Relaxed structures: amorphous SiO2/HfO2 with an oxide layer of 75% Na and 25% Zr

Each slab has the added oxide between SiO2 below and HfO2 above. Learned potentials melted, quenched and relaxed it. DFT then relaxed only its middle, for up to 12 steps.

A slab (Hf24Na6O103Si24Zr2), relaxed in r2SCAN:
159
Lattice="10.5 0 0 0 10.5 0 0 0 28" pbc="T T F"
O 3.003 5.303 5.046
O 2.218 7.992 5.08
O 0.328 6.162 5.28
O 0.389 10.054 5.317
O 3.007 0.001 5.609
O 3.948 2.685 5.6
Si 1.937 6.441 5.585
O 8.006 0.011 5.738
O 5.602 4.932 5.827
O 9.13 8.247 5.806
Si 1.809 9.397 5.842
Si 4.059 4.326 5.893
O 8.254 5.712 6.044
Si 9.46 9.825 6.101
Si 9.542 6.713 6.158
Si 3.913 1.186 6.319
O 5.473 0.71 6.475
Si 6.841 5.403 6.824
Si 6.946 0.243 6.981
O 2.064 6.485 7.21
O 3.537 4.511 7.373
O 1.465 8.93 7.405
O 6.519 6.773 7.647
O 9.767 10.467 7.591
O 10.076 6.903 7.684
O 3.166 1.264 7.764
O 7.665 1.368 7.932
Na 1.034 3.774 7.874
O 7.048 4.171 7.879
O 6.835 9.361 7.851
Si 1.074 7.456 8.045
Si 9.141 1.09 8.607
Si 6.793 7.977 8.706
O 10.055 2.446 8.842
Si 3.853 4.307 9.043
Si 3.482 0.562 9.224
O 3.517 9.435 9.204
O 2.626 3.359 9.527
O 5.295 3.747 9.537
Si 6.901 4.089 9.494
O 1.1 7.277 9.618
O 8.101 7.804 9.601
O 10.348 4.793 9.68
O 4.944 1.024 9.809
O 3.648 5.7 9.819
O 5.555 7.99 9.764
O 9.152 0.4 10.067
O 8.026 3.086 10.068
O 7.221 5.491 10.235
O 2.315 0.935 10.272
Si 9.708 3.36 10.343
Si 4.271 8.673 10.443
Si 0.392 6.091 10.502
Si 2.094 2.473 10.854
Si 8.005 6.755 10.861
O 0.49 2.554 11.023
O 6.983 0.033 11.315
Si 5.488 0.597 11.308
O 9.615 6.686 11.271
O 3.327 7.696 11.302
Si 3.208 6.067 11.366
O 1.607 5.677 11.474
Si 8.566 0.24 11.572
O 4.59 9.764 11.624
O 9.359 3.992 11.948
Na 1.078 0.013 12.249
O 2.702 2.765 12.244
O 7.403 7.278 12.225
O 9.407 9.559 12.273
O 5.236 1.754 12.369
O 8.743 1.548 12.51
O 4.017 5.482 12.58
Si 8.58 3.085 13.049
O 7.031 3.588 12.999
Na 0.895 4.213 12.961
Zr 8.964 7.867 13.412
Si 5.801 2.698 13.578
Na 3.645 8.528 13.653
O 10.02 6.338 14.096
O 2.24 6.694 14.13
O 2.095 10.215 14.214
Na 3.073 1.833 14.265
O 4.688 3.528 14.359
O 6.466 1.683 14.649
O 9.119 3.116 14.609
Hf 3.593 5.244 14.599
O 7.767 8.59 14.718
O 1.881 3.872 14.886
O 10.399 8.586 15.301
O 4.79 6.649 15.44
Hf 0.894 6.75 15.503
Hf 1.482 10.088 15.997
Hf 0.446 3.266 16.068
Zr 7.553 2.245 16.179
O 0.189 1.234 16.258
Hf 8.671 8.881 16.433
O 10.37 5.181 16.506
O 2.665 5.756 16.596
O 7.889 0.286 16.734
O 2.368 8.331 16.691
O 2.879 0.833 16.764
O 6.889 4.196 16.851
Hf 4.186 7.447 17.104
O 8.35 7.138 17.249
O 9.167 2.905 17.431
Hf 8.541 5.21 17.423
O 5.55 8.908 17.489
O 1.659 3.315 17.726
O 10.18 9.599 17.65
O 6.239 1.972 17.773
Hf 9.745 0.967 18.211
Hf 6.165 0.019 18.43
Hf 2.562 5.034 18.45
Hf 2.818 1.773 18.467
O 4.122 3.508 18.716
O 4.283 6.198 18.732
Hf 6.095 3.683 18.833
O 4.414 0.645 19.112
O 1.056 0.919 19.055
O 1.021 5.991 19.062
Na 0.867 8.293 19.067
O 7.988 0.485 19.162
O 7.747 4.961 19.162
O 2.662 2.186 20.707
O 6.159 2.186 20.704
O 9.66 2.188 20.705
O 2.663 7.433 20.691
O 6.166 7.437 20.69
O 9.669 7.434 20.688
O 2.666 4.904 20.89
O 6.164 4.907 20.883
O 9.664 4.906 20.888
O 2.664 10.158 20.895
O 6.163 10.16 20.899
O 9.665 10.16 20.892
Hf 0.914 0.774 21.187
Hf 4.413 0.775 21.191
Hf 7.915 0.775 21.188
Hf 0.916 6.021 21.171
Hf 4.415 6.023 21.17
Hf 7.915 6.024 21.169
Hf 2.665 3.439 22.289
Hf 6.163 3.442 22.284
Hf 9.662 3.44 22.287
Hf 2.664 8.682 22.279
Hf 6.165 8.684 22.28
Hf 9.666 8.683 22.276
O 0.914 7.385 22.647
O 4.418 7.39 22.642
O 7.917 7.391 22.642
O 0.91 2.141 22.661
O 4.415 2.144 22.664
O 7.912 2.146 22.66
O 0.914 4.583 22.704
O 4.415 4.588 22.705
O 7.911 4.59 22.703
O 0.914 9.827 22.708
O 4.411 9.831 22.714
O 7.917 9.832 22.709

A slab (Hf24Na6O103Si24Zr2), relaxed in r2SCAN:
159
Lattice="10.5 0 0 0 10.5 0 0 0 28" pbc="T T F"
O 7.656 1.917 5.141
O 2.867 2.865 5.106
O 5.545 3.432 5.072
O 0.218 3.483 5.067
O 0.972 0.906 5.204
O 0.403 8.743 5.261
O 8.999 10.304 5.261
O 10.279 6.094 5.378
O 8.203 4.44 5.477
Si 1.363 2.436 5.595
Si 7.058 3.302 5.689
Si 9.795 4.607 5.828
O 2.228 7.192 5.79
Si 0.024 10.211 5.782
Si 7.805 0.562 6.006
Si 4.264 2.882 5.952
Si 0.621 7.326 6.001
O 6.435 10.212 6.002
O 4.045 9.175 6.251
O 4.459 1.349 6.48
Si 3.308 7.849 6.799
Si 5.028 10.358 6.784
O 4.31 6.599 7.089
O 1.403 2.57 7.216
O 4.238 3.925 7.209
O 6.815 3.069 7.26
O 10.083 4.404 7.439
O 0.079 10.281 7.42
O 8.265 0.832 7.551
O 2.075 5.135 7.621
O 0.199 7.421 7.586
Si 3.682 5.298 7.843
Si 1.043 3.939 8.016
O 2.537 8.238 8.188
O 5.268 10.115 8.363
Si 9.358 0.05 8.472
Si 6.765 3.451 8.851
Si 1.098 7.88 8.929
O 6.403 5.058 9.083
O 8.629 9.266 9.188
Na 1.988 0.334 9.332
Na 9.466 5.686 9.298
O 3.804 5.68 9.416
O 8.234 3.392 9.54
O 0.809 3.656 9.53
O 10.02 0.972 9.634
O 5.691 2.491 9.595
O 1.055 6.473 9.842
O 0.756 9.076 9.853
Si 5.132 9.734 9.909
O 3.087 2.604 9.981
O 4.379 8.318 9.954
O 7.695 7.033 10.239
Si 4.106 6.852 10.507
Si 7.909 8.662 10.535
O 4.292 0.431 10.579
Si 6.709 5.753 10.552
O 6.534 9.509 10.619
Si 4.512 2.084 10.683
Si 1.791 3.227 10.736
Si 10.107 1.256 11.249
Si 8.493 3.608 11.206
O 5.401 6.316 11.308
O 9.751 4.559 11.43
Si 1.524 6.132 11.387
O 1.01 2.054 11.502
O 7.186 4.561 11.524
O 8.749 2.054 11.59
O 2.087 4.574 11.56
O 2.93 6.96 11.591
O 8.498 8.791 12.01
O 4.607 2.596 12.146
O 10.239 0.05 12.279
O 0.597 6.532 12.578
Na 4.106 4.629 12.921
Si 9.064 9.818 13.178
Hf 9.888 5.058 13.536
Na 1.384 8.556 13.47
O 8.543 3.592 13.654
O 8.003 0.362 13.78
Na 3.893 1.799 14.287
O 8.949 6.515 14.328
O 9.85 9.077 14.333
Zr 7.915 2.145 14.796
O 0.57 4.237 14.809
O 3.455 3.943 14.937
O 6.072 2.647 15.107
O 1.662 1.516 15.431
O 1.325 7.406 15.463
Zr 9.837 7.559 15.717
O 6.247 5.797 15.806
Hf 5.133 4.218 16.008
Hf 1.805 3.488 16.143
O 8.612 1.88 16.634
O 3.666 5.655 16.919
O 8.921 6.005 16.915
O 8.522 8.648 16.922
O 3.469 2.151 17.003
O 2.892 9.191 17.144
Na 7.127 10.433 17.111
Hf 1.956 0.631 17.195
Hf 7.044 6.971 17.233
Hf 2.178 7.071 17.227
O 5.734 8.496 17.359
O 1.111 5.222 17.519
O 0.895 2.44 17.772
O 5.504 3.708 17.91
O 0.21 10.479 17.898
O 0.43 7.611 18.148
Hf 9.575 1.942 18.401
O 5.53 0.426 18.483
Hf 9.896 5.617 18.58
Hf 4.393 9.265 18.57
Hf 4.494 2.096 18.692
O 6.222 6.127 18.713
Hf 9.526 9.055 18.685
Hf 4.437 5.415 18.78
O 8.997 3.818 18.989
O 8.493 0.292 19.149
O 3.057 0.45 19.102
O 3.371 7.282 19.063
O 8.555 7.259 19.185
O 3.319 3.784 19.271
O 4.474 2.062 20.805
O 9.725 2.063 20.807
O 4.477 5.564 20.808
O 9.727 5.564 20.808
O 4.476 9.062 20.808
O 9.726 9.062 20.807
O 1.947 2.061 21.002
O 7.198 2.06 21.001
O 1.947 5.559 21.002
O 7.198 5.559 21.003
O 1.948 9.058 21.003
O 7.197 9.06 21.003
Hf 3.061 0.31 21.29
Hf 8.311 0.31 21.289
Hf 3.061 3.809 21.29
Hf 8.313 3.809 21.291
Hf 3.062 7.309 21.292
Hf 8.312 7.311 21.291
Hf 0.476 2.058 22.391
Hf 5.725 2.058 22.391
Hf 0.476 5.558 22.393
Hf 5.726 5.558 22.392
Hf 0.476 9.057 22.392
Hf 5.726 9.058 22.391
O 1.621 0.308 22.813
O 4.429 0.313 22.763
O 6.871 0.308 22.813
O 9.68 0.312 22.764
O 1.622 3.808 22.816
O 4.43 3.812 22.763
O 6.872 3.808 22.815
O 9.679 3.812 22.765
O 1.62 7.306 22.815
O 4.429 7.312 22.766
O 6.87 7.308 22.814
O 9.679 7.314 22.767

A slab (Hf24Na6O103Si24Zr2), relaxed in r2SCAN:
159
Lattice="10.5 0 0 0 10.5 0 0 0 28" pbc="T T F"
O 1.528 5.65 5.069
O 10.086 7.745 5.168
O 4.692 8.739 5.21
O 2.846 0.21 5.318
O 0.362 1.265 5.344
O 2.357 2.89 5.27
O 7.409 8.107 5.257
O 3.949 4.829 5.694
O 2.122 8.178 5.689
O 8.904 10.155 5.738
Si 1.901 1.433 5.832
Si 2.369 4.428 5.824
Si 0.961 7.053 5.75
Si 8.849 8.543 5.89
Si 3.306 9.261 5.916
O 8.444 2.309 5.97
O 6.804 4.389 5.983
Si 5.981 8.136 6.02
Si 9.491 1.085 6.19
Si 5.364 5.053 6.464
O 5.612 6.641 6.503
Si 8.04 3.655 6.793
O 9.398 4.539 7.045
O 1.598 4.3 7.279
O 0.579 6.617 7.268
O 6.166 9.104 7.328
O 1.927 1.31 7.465
O 8.875 8.168 7.464
O 3.611 9.394 7.516
O 9.86 1.13 7.777
Si 0.256 5.11 7.783
O 5.057 4.369 7.895
O 7.438 3.297 8.27
Si 4.966 9.235 8.407
Si 0.757 1.27 8.582
Na 7.525 0.981 8.874
Si 6.105 3.864 9.03
Si 9.004 8.085 9.134
O 4.604 7.868 9.18
O 0.697 2.753 9.284
O 0.115 5.296 9.352
O 5.305 10.426 9.438
O 8.577 9.608 9.632
O 7.682 7.264 9.707
O 0.88 0.27 9.827
O 10.431 7.651 9.767
O 5.582 2.657 9.955
O 6.618 4.992 9.979
O 3.056 2.713 10.345
Si 0.842 6.286 10.529
Si 1.524 3.197 10.636
O 2.46 7.027 10.626
Si 4.014 7.577 10.684
Si 6.841 6.36 10.773
Si 4.438 2.601 11.144
O 1.521 4.716 11.147
Si 5.243 10.26 11.088
O 5.331 6.761 11.268
Si 8.406 9.89 11.259
Si 0.45 0.644 11.399
O 4.221 9.052 11.433
O 9.279 0.778 11.455
O 6.807 10.185 11.51
O 4.657 1.104 11.786
O 0.955 2.156 11.771
O 7.783 5.981 12.024
O 10.488 6.445 11.981
O 8.999 8.74 12.123
O 4.612 3.744 12.233
O 1.043 9.998 12.31
Si 9.159 6.034 12.879
Na 7.978 3.019 13.231
Hf 0.172 8.533 13.405
Na 1.493 4.84 13.648
O 9.312 4.72 13.797
Si 4.504 4.174 13.853
O 3.969 5.677 14.046
O 9.148 7.154 14.064
O 1.622 7.38 14.17
Na 4.916 0.355 14.345
O 6.033 3.934 14.375
O 3.457 3.132 14.536
O 10.077 9.723 14.748
O 6.792 9.519 14.848
O 7.636 1.739 15.05
O 4.065 8.808 15.383
Zr 3.062 6.943 15.473
Hf 8.482 0.004 15.561
Zr 8.79 5.93 15.762
Hf 6.464 2.979 16.101
O 4.939 1.642 16.39
O 2.443 5.075 16.37
Hf 6.041 8.611 16.409
O 2.057 0.997 16.527
Hf 3.108 2.931 16.606
O 7.483 7.125 16.571
O 8.056 4.224 16.722
O 10.38 6.14 16.764
O 9.691 0.854 17
O 4.891 4.118 17.014
O 2.084 7.94 17.04
Hf 2.934 9.717 16.975
O 4.805 6.971 17.097
O 7.672 9.712 17.252
O 1.196 3.203 17.619
O 4.817 9.831 17.639
Hf 1.165 5.119 17.986
O 6.902 2.258 18.144
Hf 0.843 1.257 18.329
Hf 4.757 5.524 18.378
Hf 5.088 1.17 18.498
O 3.475 2.299 18.507
Hf 8.346 0.644 18.656
Hf 8.297 3.878 18.724
O 2.356 10.265 18.846
Na 8.13 7.655 18.874
O 9.54 2.356 18.961
Na 1.025 8.286 19.008
O 6.562 5.013 19.146
O 9.866 5.055 19.103
O 2.89 5.27 19.082
O 10.031 10.185 19.207
O 6.531 10.462 19.311
O 1.184 1.186 20.799
O 4.685 1.184 20.8
O 8.187 1.187 20.8
O 1.187 6.434 20.798
O 4.686 6.434 20.795
O 8.185 6.436 20.798
O 1.19 3.908 20.994
O 4.688 3.908 20.995
O 8.188 3.909 20.993
O 1.192 9.159 20.996
O 4.688 9.158 20.996
O 8.188 9.16 20.994
Hf 2.938 5.022 21.282
Hf 6.438 5.023 21.281
Hf 9.938 5.023 21.28
Hf 2.94 10.273 21.285
Hf 6.438 10.273 21.285
Hf 9.94 10.273 21.283
Hf 1.188 2.436 22.383
Hf 4.688 2.438 22.385
Hf 8.188 2.438 22.383
Hf 1.189 7.686 22.382
Hf 4.688 7.685 22.382
Hf 8.187 7.687 22.382
O 2.936 1.145 22.755
O 6.438 1.144 22.755
O 9.938 1.141 22.755
O 2.938 3.586 22.812
O 6.439 3.585 22.809
O 9.938 3.582 22.806
O 2.94 6.394 22.752
O 6.436 6.393 22.752
O 9.937 6.391 22.752
O 2.939 8.835 22.814
O 6.438 8.834 22.811
O 9.939 8.831 22.806

A slab (Hf24Na6O103Si24Zr2), relaxed in r2SCAN:
159
Lattice="10.5 0 0 0 10.5 0 0 0 28" pbc="T T F"
O 2.196 9.582 5.078
O 3.457 1.497 5.217
O 4.907 9.695 5.236
O 2.229 6.995 5.363
O 3.56 4.339 5.46
O 10.252 8.343 5.593
Si 3.481 10.419 5.648
Si 1.383 8.343 5.797
O 7.583 8.795 5.848
Si 3.714 2.834 6.147
Si 2.72 5.62 6.127
Si 6.082 9.27 6.313
O 9.355 0.16 6.433
O 10.402 2.577 6.358
O 1.267 4.969 6.447
Si 9.071 9.065 6.504
O 5.261 2.635 6.667
O 6.335 0.138 7.128
Si 0.986 3.529 7.122
Si 9.438 1.567 7.214
O 2.467 2.821 7.244
O 5.471 8.047 7.177
O 3.37 10.364 7.288
O 7.912 2.169 7.367
O 3.667 6.087 7.373
O 1.453 8.596 7.403
Si 6.341 1.71 7.483
O 9.073 8.654 8.093
Si 4.519 7.212 8.185
Si 2.511 9.425 8.306
O 0.241 3.894 8.495
O 10.253 1.353 8.608
O 9.43 6.233 8.833
O 3.45 8.221 8.897
O 5.765 1.756 9.006
O 5.216 6.394 9.374
Si 8.902 7.665 9.378
Si 0.027 5.197 9.481
O 1.76 10.32 9.451
O 7.365 7.657 9.782
Si 0.509 0.768 9.885
O 1.372 6.049 9.925
O 4.671 10.01 10.207
Si 5.745 0.737 10.277
O 7.253 0.134 10.406
Si 6.255 6.791 10.61
O 9.873 10.463 10.701
O 0.879 2.061 10.838
O 9.725 7.91 10.772
O 10.033 4.484 10.865
Na 5.183 3.935 11.029
O 8.728 2.258 11.093
Si 8.51 0.654 11.252
Si 2.044 6.546 11.341
O 2.902 7.923 11.293
O 6.71 5.5 11.363
Si 4.237 8.904 11.39
O 5.4 1.663 11.533
Si 10.151 2.982 11.489
O 5.483 7.896 11.547
O 2.873 5.308 11.962
Si 10.046 7.777 12.36
O 0.9 6.872 12.468
O 3.942 9.828 12.674
O 8.33 0.289 12.817
Na 8.242 4.91 12.838
Zr 4.136 1.374 13.131
O 10.223 3.097 13.072
O 4.135 3.45 13.129
O 10.422 9.195 13.085
O 8.924 7.066 13.259
Si 3.188 4.703 13.476
Si 9.394 10.176 13.901
Na 2.834 8.34 14.207
O 2.443 1.288 14.276
O 1.905 4.217 14.323
O 3.817 6.017 14.274
O 10.136 0.805 14.739
O 5.063 1.016 14.749
O 6.218 7.043 14.72
Zr 0.77 2.495 14.792
O 8.526 9.317 14.95
Hf 8.182 7.168 15.179
Na 6.911 2.149 15.278
Na 0.642 5.846 15.317
Si 5.087 6.071 15.338
Na 6.125 9.508 15.37
O 8.546 5.293 15.526
O 5.53 4.522 15.569
O 3.915 9.321 16.029
Hf 3.428 0.832 16.103
O 10.378 3.507 16.333
O 9.82 7.557 16.415
O 1.756 1.954 16.629
O 7.696 0.574 16.849
O 4.726 6.573 16.863
O 2.111 7.258 16.857
O 7.376 8.242 16.921
O 4.514 2.137 17.146
Hf 8.992 9.612 17.106
O 7.239 3.134 17.174
O 0.535 9.604 17.345
Hf 8.777 4.429 17.393
Hf 5.232 4.206 17.534
O 3.189 4.39 17.669
Hf 3.634 8.252 17.684
Hf 1.448 3.619 17.833
O 0.175 5.394 18.033
Hf 0.538 7.399 18.026
O 3.076 0.024 18.073
O 7.082 5.545 18.064
Hf 7.628 1.668 18.554
O 9.488 0.579 18.666
Hf 7.156 7.389 18.672
Hf 0.966 0.244 18.888
O 6.01 0.512 18.977
Hf 4.324 1.328 19.048
O 9.051 3.207 19.049
O 9.088 8.229 18.97
O 5.395 8.152 19.05
O 2.014 8.479 19.147
O 2.002 2.229 19.19
O 5.584 3.085 19.216
O 0.407 4.66 20.802
O 3.906 4.659 20.803
O 7.408 4.66 20.802
O 0.407 9.908 20.784
O 3.903 9.907 20.783
O 7.405 9.908 20.785
O 0.408 2.137 20.992
O 3.911 2.134 20.992
O 7.41 2.136 20.994
O 0.407 7.382 20.984
O 3.908 7.382 20.986
O 7.408 7.381 20.985
Hf 2.16 3.251 21.288
Hf 5.659 3.251 21.289
Hf 9.158 3.252 21.288
Hf 2.158 8.499 21.268
Hf 5.658 8.499 21.268
Hf 9.158 8.498 21.268
Hf 0.409 0.662 22.371
Hf 3.909 0.66 22.371
Hf 7.41 0.662 22.372
Hf 0.407 5.918 22.381
Hf 3.907 5.919 22.382
Hf 7.407 5.918 22.383
O 2.159 9.873 22.736
O 5.656 9.873 22.735
O 9.161 9.871 22.736
O 2.159 1.812 22.808
O 5.661 1.811 22.81
O 9.159 1.811 22.81
O 2.156 4.626 22.757
O 5.658 4.627 22.756
O 9.156 4.626 22.757
O 2.157 7.068 22.801
O 5.657 7.069 22.803
O 9.157 7.068 22.803

A slab (Hf24Na6O103Si24Zr2), relaxed in r2SCAN:
159
Lattice="10.5 0 0 0 10.5 0 0 0 29" pbc="T T F"
O 2.8 1.732 5.45
O 3.78 4.45 5.544
O 2.109 9.531 5.683
O 5.702 6.305 5.798
O 2.849 6.98 5.875
Si 3.501 2.99 6.233
Si 4.111 5.93 6.194
O 8.087 7.658 6.269
Si 2.239 0.499 6.381
Si 1.842 8.138 6.524
O 0.204 7.961 6.581
O 4.866 2.257 6.723
O 8.111 5.045 6.671
Si 7.133 6.383 6.671
O 0.777 1.049 6.808
O 9.102 10.183 6.786
Si 9.228 8.556 7.038
O 8.94 2.442 7.096
Si 9.775 1.052 7.395
O 2.535 3.349 7.497
O 3.264 0.193 7.662
Si 8.142 3.76 7.696
O 4.159 5.885 7.818
O 6.579 3.515 7.974
O 2.259 8.384 8.093
Si 5.511 2.351 8.197
O 6.653 6.576 8.213
O 4.837 8.443 8.227
O 8.918 8.432 8.629
Si 3.508 9.333 8.556
Si 5.133 6.892 8.661
O 6.283 1.079 8.843
O 9.939 0.973 9.015
Si 2.794 3.078 9.066
O 8.663 4.085 9.207
O 4.367 2.756 9.266
O 1.813 1.887 9.453
O 0.464 5.117 10.101
O 3.352 9.561 10.129
Si 0.509 1.327 10.229
O 2.678 4.213 10.171
O 5.067 6.41 10.176
O 8.582 6.385 10.193
Si 8.919 7.958 10.154
Si 6.465 1.311 10.446
Si 9.394 4.987 10.37
Na 6.657 4.777 10.508
O 10.429 8.22 10.653
O 6.556 2.673 11.13
O 6.245 10.444 11.141
O 1.269 0.228 11.189
O 10.195 2.282 11.187
O 7.855 8.614 11.167
Si 1.649 5.024 11.276
Si 2.526 9.768 11.528
O 2.841 6.099 11.629
Si 4.439 6.205 11.681
O 9.045 4.617 11.904
Na 3.777 3.016 12.067
Si 0.413 7.826 12.15
Si 7.272 9.71 12.227
O 0.595 6.217 12.345
O 4.653 7.646 12.311
O 1.842 8.537 12.323
O 5.106 4.925 12.371
O 1.571 3.898 12.473
O 3.731 10.119 12.574
O 8.296 0.237 12.839
Zr 10.205 3.103 13.041
O 9.726 8.045 13.212
Si 4.621 8.907 13.291
O 6.22 9.24 13.364
O 7.271 5.789 13.653
Hf 9.169 6.157 13.662
O 8.262 3.01 13.876
Zr 6.491 3.992 13.939
O 4.768 2.663 13.997
Na 2.301 5.813 14.108
O 0.08 1.588 14.23
O 10.325 4.734 14.56
O 4.003 8.335 14.699
Hf 8.748 0.903 14.775
O 4.485 0.16 15.13
Si 5.048 1.666 15.239
O 6.692 1.631 15.296
O 8.861 9.613 15.556
O 9.007 6.685 15.651
Na 1.838 2.171 15.853
O 6.34 4.266 15.963
Si 4.569 9.24 15.973
O 6.099 8.815 16.171
Hf 7.906 8.224 16.498
O 9.056 1.677 16.622
O 4.288 2.239 16.56
Hf 10.047 5.121 16.599
O 1.294 4.139 16.915
Hf 7.414 2.736 16.994
O 3.788 6.062 17.128
O 3.763 9.28 17.342
O 8.772 4.148 17.636
O 6.955 6.61 17.637
O 0.468 6.543 17.734
O 6.436 1.099 17.814
Hf 5.482 5.236 17.857
Hf 2.359 5.252 18.155
Na 10.349 0.729 18.433
O 8.163 8.919 18.403
Hf 4.564 2.137 18.555
O 6.258 3.487 18.562
O 3.725 3.955 18.713
O 2.932 0.952 18.957
Hf 7.083 0.006 19.324
Hf 3.581 9.632 19.332
O 1.711 8.898 19.393
Hf 7.024 7.372 19.498
Hf 0.366 7.451 19.526
O 5.662 8.865 19.488
O 5.56 6.052 19.751
O 8.677 0.995 19.888
Na 8.228 3.526 19.932
O 1.781 6.149 19.907
O 8.943 6.728 19.94
O 5.304 0.856 19.987
O 0.137 4.724 21.564
O 3.638 4.723 21.561
O 7.138 4.722 21.563
O 0.137 9.973 21.561
O 3.639 9.971 21.561
O 7.138 9.972 21.562
O 0.138 2 21.758
O 3.638 1.999 21.757
O 7.139 1.999 21.759
O 3.638 7.249 21.759
O 7.139 7.249 21.758
O 0.139 7.251 21.755
Hf 1.887 0.887 22.043
Hf 5.388 0.886 22.046
Hf 8.887 0.888 22.046
Hf 1.887 6.137 22.046
Hf 5.388 6.137 22.046
Hf 8.889 6.136 22.046
Hf 0.138 3.473 23.146
Hf 3.638 3.472 23.144
Hf 7.138 3.474 23.146
Hf 0.139 8.722 23.144
Hf 3.639 8.723 23.146
Hf 7.14 8.721 23.145
O 1.891 4.767 23.518
O 5.384 4.767 23.519
O 8.885 4.769 23.52
O 1.886 10.017 23.517
O 5.388 10.017 23.519
O 8.887 10.017 23.518
O 1.887 2.326 23.569
O 5.388 2.326 23.57
O 8.889 2.328 23.571
O 1.887 7.576 23.571
O 5.389 7.576 23.57
O 8.891 7.576 23.571

A slab (Hf24Na6O103Si24Zr2), relaxed in r2SCAN:
159
Lattice="10.5 0 0 0 10.5 0 0 0 29" pbc="T T F"
O 2.996 5.014 5.372
O 5.246 6.572 5.713
O 5.366 3.873 5.773
Si 4.455 5.193 6.075
O 0.257 4.085 6.336
O 7.318 8.254 6.307
Si 1.819 4.564 6.439
O 7.016 1.911 6.511
O 10.146 8.079 6.661
Si 5.887 7.631 6.797
O 3.101 0.407 6.893
Si 5.922 2.995 7.033
O 2.465 3.141 6.961
O 1.563 6.036 7.103
Si 8.675 8.676 7.145
O 4.772 8.794 7.05
O 8.685 10.321 7.194
Si 8.118 1.306 7.545
Si 0.922 7.451 7.542
O 2.119 8.527 7.479
Si 3.167 1.871 7.641
Si 3.418 9.474 7.626
O 9.255 2.443 7.656
O 4.248 5.209 7.733
O 4.739 2.2 7.789
Si 10.026 3.853 7.79
O 6.521 4.073 8.124
O 9.201 5.213 8.19
O 6.17 6.789 8.171
Na 0.409 0.997 8.549
Si 5.619 5.339 8.643
O 8.483 7.932 8.57
O 0.644 3.569 8.944
O 7.323 1.287 8.96
O 0.328 7.123 9.035
O 2.486 1.594 9.096
Si 9.276 6.598 9.089
O 3.622 9.763 9.229
O 9.556 0.375 10.076
Si 2.842 0.396 10.225
O 5.348 5.306 10.169
Na 5.353 8.447 10.253
Si 7.938 0.63 10.376
O 8.393 6.364 10.41
Si 0.912 3.948 10.535
O 2.237 4.883 10.591
O 7.346 9.678 10.664
O 1.431 10.29 10.714
O 9.983 4.589 10.991
Si 10.404 10.183 11.349
O 3.785 0.889 11.393
O 1.194 2.693 11.52
O 7.972 1.72 11.582
O 9.923 8.687 11.578
Si 5.796 5.347 11.749
Si 8.694 5.306 11.7
O 7.238 4.542 11.86
Si 2.88 5.327 12.068
O 3.073 6.904 12.103
O 6.082 6.905 12.058
Zr 7.924 8.157 12.08
O 5.247 9.386 12.227
O 4.417 4.731 12.403
O 10.034 0.584 12.657
Si 4.473 0.203 12.765
O 8.955 6.36 12.851
Si 8.891 1.746 12.976
O 1.7 4.708 13.079
Si 1.002 3.127 13.155
O 9.815 3.093 13.221
O 5.392 1.327 13.459
Zr 4.26 8.002 13.508
O 7.904 8.96 13.71
Na 0.51 7.119 13.759
O 3.431 9.978 13.759
O 7.88 1.574 14.208
O 1.701 2.428 14.346
O 2.738 7.443 14.71
Si 6.343 1.374 14.808
O 5.64 7.626 14.768
Na 2.357 0.632 15.529
Hf 7.199 8.758 15.608
O 6.22 10.453 15.601
Na 2.307 4.415 15.661
O 5.849 2.501 15.819
Si 2.128 7.708 16.174
O 8.942 9.372 16.155
O 1.028 6.511 16.301
O 1.364 9.116 16.309
O 3.358 7.612 17.328
O 6.613 7.691 17.318
O 1.119 1.034 17.542
O 3.875 1.186 17.549
O 3.869 4.52 17.518
O 1.187 4.192 17.638
O 6.368 4.595 17.637
Na 5.003 9.723 17.609
Hf 10.303 9.795 17.562
O 9.104 1.062 17.671
Hf 5.103 2.839 17.69
O 9.159 4.323 17.651
Hf 10.442 5.93 17.949
O 9.586 7.775 17.95
Hf 5.293 6.205 17.979
Hf 10.469 2.616 18.138
O 6.673 2.451 18.913
O 1.39 9.506 19.03
O 6.798 9.706 18.956
Hf 2.593 0.865 19.065
Hf 7.783 4.411 19.141
Hf 7.903 7.978 19.111
Hf 7.862 0.828 19.224
Hf 2.59 4.369 19.158
O 1.463 6.241 19.223
Hf 2.618 8.006 19.277
O 6.688 6.276 19.435
O 1.441 2.595 19.536
O 3.985 2.795 19.575
O 9.18 5.983 19.646
O 4.01 6.195 19.595
O 3.861 9.636 19.621
O 9.253 9.711 19.595
O 9.155 2.708 19.694
O 2.788 0.925 21.291
O 8.039 0.925 21.28
O 2.79 4.404 21.289
O 8.04 4.403 21.281
O 2.802 7.914 21.286
O 8.053 7.914 21.276
O 0.07 0.916 21.487
O 5.317 0.916 21.486
O 0.07 4.409 21.487
O 5.318 4.409 21.485
O 0.08 7.912 21.477
O 5.328 7.913 21.474
Hf 4.201 2.663 21.777
Hf 9.453 2.662 21.77
Hf 4.213 6.162 21.768
Hf 9.466 6.16 21.763
Hf 4.213 9.663 21.77
Hf 9.466 9.663 21.762
Hf 1.543 0.913 22.878
Hf 6.796 0.914 22.869
Hf 1.545 4.409 22.877
Hf 6.796 4.409 22.869
Hf 1.551 7.911 22.87
Hf 6.803 7.912 22.862
O 8.09 2.663 23.249
O 2.847 6.161 23.241
O 8.098 6.161 23.232
O 2.847 9.665 23.242
O 8.098 9.665 23.231
O 0.396 2.662 23.3
O 2.839 2.664 23.258
O 5.648 2.663 23.298
O 0.406 6.165 23.294
O 5.658 6.167 23.29
O 0.406 9.659 23.293
O 5.659 9.66 23.292
